Relaxed structures from a DFT study of the aqueous cleavage of the Al-O bond of [AlF2(H2O)3-OH2]⁺ by water; 3 further explicit waters, water exchange

They can include metastable forms and fragments. Learned potentials proposed many of the starting structures.

The reactants' complex (1 Al, 2 F, 16 H and 8 O atoms, charge +1, singlet), relaxed in B3LYP-D4 in a continuum of water:
27
pbc="F F F"
O -0.707 0.907 -2.148
Al -0.719 1.374 -0.263
O -2.689 1.607 -0.39
O -1.129 -0.499 0.033
F -0.539 3.058 -0.699
F -0.734 1.617 1.493
O 1.205 1.061 -0.226
O 1.994 -1.451 -0.534
O 0.524 -1.283 -2.849
O 0.893 0.321 3.162
O 0.449 -1.851 1.656
H -0.24 0.067 -2.464
H -0.438 1.63 -2.737
H -3.251 1.069 0.192
H -3.006 2.522 -0.311
H -0.574 -1.044 0.67
H -1.338 -1.076 -0.719
H 1.564 0.135 -0.363
H 1.666 1.42 0.549
H 1.568 -1.804 0.283
H 2.934 -1.684 -0.486
H 1.069 -1.487 -2.053
H -0.076 -2.038 -2.954
H 0.274 0.868 2.622
H 0.541 0.346 4.065
H 0.649 -1.157 2.343
H 0.109 -2.627 2.126

The products' complex (1 Al, 2 F, 16 H and 8 O atoms, charge +1, singlet), relaxed in B3LYP-D4 in a continuum of water:
27
pbc="F F F"
O 0.739 1.201 2.334
Al -0.418 -0.252 1.719
O 0.917 -0.839 0.427
O -1.56 -1.663 0.965
F -1.768 0.279 2.707
F 0.311 -1.344 2.885
O -1.28 -2.365 -1.626
O -0.997 1.002 0.338
O 1.683 0.774 -1.532
O -0.9 0.286 -2.211
O 1.836 2.684 0.459
H 1.417 0.933 2.974
H 1.195 1.781 1.647
H 1.287 -0.254 -0.295
H 1.657 -1.331 0.815
H -2.51 -1.553 1.132
H -1.462 -1.941 0.014
H -1.838 1.438 0.546
H -2.032 -2.853 -1.999
H -0.506 -2.931 -1.782
H -1.017 0.765 -0.634
H 0.834 0.685 -2.025
H 2.389 0.497 -2.136
H -1.08 -0.684 -2.166
H -1.518 0.657 -2.859
H 1.867 2.086 -0.323
H 2.756 2.942 0.625
